Relaxed surfaces of MoZn (Fd-3m)

Miller indices refer to the conventional cell with roughly a = 11.2 Å. A slab's termination, or an adsorbate's site, needn't be the most stable one. Unless it was free, the lattice is the bulk crystal's, which may come from another functional.

A (111) slab (48 Mo and 48 Zn atoms), relaxed in r2SCAN:
96
Lattice="7.8948 0 0 0 13.6743 0 0 0 27.4722" pbc="T T F"
Zn 4.589 7.162 7.535
Zn 7.176 7.183 7.542
Zn 5.807 9.336 7.555
Zn 0.089 0.092 7.674
Zn 2.21 1.317 8.012
Zn 1.916 7.208 8.246
Zn 7.073 11.55 8.239
Zn 5.601 0.376 8.275
Zn 0.632 4.939 8.34
Zn 3.239 4.957 8.364
Zn 4.522 11.711 8.378
Mo 7.279 2.57 8.915
Mo 5.891 5.01 8.899
Mo 4.512 2.66 9.038
Mo 0.51 9.4 8.986
Mo 3.292 9.418 8.994
Mo 1.878 11.871 8.952
Mo 3.442 0.261 10.087
Mo 1.944 2.931 10.072
Mo 4.525 7.196 10.266
Mo 7.14 7.17 10.295
Mo 5.903 9.502 10.267
Zn 5.94 12.541 10.318
Mo 0.841 0.487 10.373
Zn 1.919 5.75 10.376
Mo 5.995 1.731 10.858
Mo 7.36 4.295 10.885
Mo 4.458 4.361 10.904
Mo 1.895 8.515 10.888
Mo 0.45 11.133 10.872
Mo 3.391 11.115 10.901
Mo 3.216 1.881 12.214
Zn 4.591 13.274 12.331
Zn 7.192 13.285 12.341
Zn 1.921 4.206 12.352
Zn 0.628 6.459 12.404
Zn 3.208 6.456 12.405
Mo 4.462 8.802 12.424
Zn 5.881 11.058 12.357
Mo 0.51 1.972 12.504
Mo 5.869 6.433 12.531
Mo 7.244 8.783 12.5
Mo 1.942 13.181 12.536
Zn 5.881 3.421 12.892
Zn 1.906 10.243 12.891
Zn 5.864 1.132 13.698
Zn 3.896 4.536 13.727
Zn 7.843 4.58 13.745
Zn 3.899 11.382 13.726
Zn 7.846 11.408 13.746
Zn 1.916 7.984 13.774
Zn 1.934 5.695 14.58
Zn 5.854 12.547 14.581
Mo 1.921 2.683 14.942
Mo 5.889 9.61 14.936
Mo 0.515 0.314 15.048
Mo 3.297 0.333 14.972
Mo 4.457 7.144 14.968
Zn 4.576 2.657 15.068
Zn 7.155 2.66 15.067
Zn 5.869 4.91 15.12
Zn 0.643 9.516 15.141
Zn 3.245 9.505 15.131
Zn 1.934 11.732 15.115
Mo 7.163 7.235 15.258
Mo 5.843 0.601 16.584
Mo 0.511 4.755 16.569
Mo 3.412 4.821 16.587
Mo 2.048 7.385 16.615
Mo 4.397 11.658 16.601
Mo 7.338 11.676 16.571
Zn 5.867 3.366 17.096
Mo 4.789 8.629 17.099
Mo 0.578 1.92 17.206
Mo 3.193 1.947 17.177
Zn 1.993 10.249 17.154
Mo 1.956 13.288 17.205
Mo 5.891 6.185 17.4
Mo 7.389 8.856 17.385
Mo 0.564 6.456 18.434
Mo 5.826 10.92 18.52
Mo 4.457 13.39 18.486
Mo 7.24 13.372 18.478
Mo 1.944 4.107 18.573
Mo 3.332 6.546 18.557
Zn 4.579 4.177 19.132
Zn 7.186 4.159 19.108
Zn 0.574 11.079 19.094
Zn 5.863 1.908 19.226
Zn 1.654 8.74 19.197
Zn 3.126 11.241 19.234
Zn 6.157 7.799 19.46
Zn 4.036 9.024 19.798
Zn 3.229 1.933 19.93
Zn 0.642 1.954 19.938
Zn 1.859 13.455 19.918

A (111) slab (24 Mo and 24 Zn atoms), relaxed in r2SCAN with the first 17 atoms held:
48
Lattice="7.8948 0 0 -3.9474 6.8371 0 0 0 26.6762" pbc="T T F"
Mo -0.609 1.927 12.433
Mo 4.557 1.927 12.433
Zn -1.974 4.187 12.396
Mo 1.974 6.401 12.433
Zn -3.282 6.453 12.396
Zn -0.666 6.453 12.396
Zn 1.974 3.419 12.94
Zn 1.974 1.14 13.736
Zn 0 4.558 13.736
Zn 3.947 4.558 13.736
Zn -1.974 5.698 14.532
Mo 4.557 0.352 15.039
Mo 7.286 0.352 15.039
Mo 5.921 2.715 15.039
Zn 0.666 2.663 15.076
Zn 3.282 2.663 15.076
Zn 1.974 4.929 15.076
Zn 4.065 0.068 7.248
Zn 7.777 0.068 7.248
Zn 5.921 3.282 7.248
Zn 5.921 1.14 8.052
Zn 1.974 0.375 8.464
Zn -0.662 4.94 8.464
Zn 4.61 4.94 8.464
Mo 0.572 2.609 8.911
Mo 3.375 2.609 8.911
Mo 1.974 5.037 8.911
Mo 4.559 0.353 10.234
Mo 7.284 0.353 10.234
Mo 5.921 2.713 10.234
Zn -1.974 5.698 10.435
Mo 1.974 1.744 10.886
Mo 0.523 4.256 10.886
Mo 3.424 4.256 10.886
Mo 1.974 0.565 16.556
Mo -0.498 4.845 16.556
Mo 4.445 4.845 16.556
Zn 1.974 3.419 17.041
Mo -0.6 1.933 17.247
Mo 4.548 1.933 17.247
Mo 1.974 6.391 17.247
Mo -1.974 4.125 18.462
Mo -3.335 6.484 18.462
Mo -0.612 6.484 18.462
Zn 1.974 1.921 19.046
Zn 0.677 4.167 19.046
Zn 3.271 4.167 19.046
Zn 5.921 1.14 19.391

A (110) slab (36 Mo and 36 Zn atoms), relaxed in r2SCAN:
72
Lattice="7.8948 0 0 0 11.165 0 0 0 27.7539" pbc="T T F"
Zn 1.974 0 6.926
Zn 5.921 10.483 7.421
Zn 1.974 2.267 7.827
Mo 4.572 1.248 8.82
Mo 7.27 1.248 8.82
Mo 0.627 10.056 8.886
Mo 3.321 10.056 8.886
Zn 0.663 3.353 9.732
Zn 3.284 3.353 9.732
Zn 0.024 5.685 9.717
Zn 3.923 5.685 9.717
Zn 4.669 7.977 9.675
Zn 7.173 7.977 9.675
Mo 1.974 0.665 9.998
Mo 5.921 10.517 10.046
Mo 5.921 3.236 10.194
Mo 1.974 7.983 10.215
Zn 1.974 5.162 11.082
Zn 5.921 6.044 11.071
Mo 4.488 1.418 11.364
Mo 7.354 1.418 11.364
Mo 0.541 9.752 11.453
Mo 3.406 9.752 11.453
Zn 1.974 2.872 11.829
Zn 5.921 8.332 11.844
Mo 4.551 4.243 12.522
Mo 7.292 4.243 12.522
Mo 0.597 6.949 12.521
Mo 3.35 6.949 12.521
Zn 1.974 0.523 12.574
Zn 5.921 10.707 12.605
Zn 0.009 0.022 13.877
Zn 3.938 0.022 13.877
Mo 5.921 2.338 13.877
Zn 0.687 2.382 13.877
Zn 3.26 2.382 13.877
Mo 1.974 5.036 13.877
Mo 5.921 6.149 13.877
Mo 1.974 8.821 13.877
Zn 4.632 8.816 13.877
Zn 7.21 8.816 13.877
Zn 5.921 10.707 15.149
Zn 1.974 0.523 15.18
Mo 4.551 4.243 15.232
Mo 7.292 4.243 15.232
Mo 0.597 6.949 15.233
Mo 3.35 6.949 15.233
Zn 1.974 2.872 15.925
Zn 5.921 8.332 15.91
Mo 0.541 9.752 16.301
Mo 3.406 9.752 16.301
Mo 4.488 1.418 16.39
Mo 7.354 1.418 16.39
Zn 1.974 5.162 16.672
Zn 5.921 6.044 16.683
Mo 1.974 7.983 17.539
Mo 5.921 3.236 17.56
Mo 5.921 10.517 17.708
Mo 1.974 0.665 17.756
Zn 0.663 3.353 18.022
Zn 3.284 3.353 18.022
Zn 0.024 5.685 18.037
Zn 3.923 5.685 18.037
Zn 4.669 7.977 18.079
Zn 7.173 7.977 18.079
Mo 4.572 1.248 18.934
Mo 7.27 1.248 18.934
Mo 0.627 10.056 18.868
Mo 3.321 10.056 18.868
Zn 1.974 2.267 19.927
Zn 5.921 10.483 20.333
Zn 1.974 0 20.828
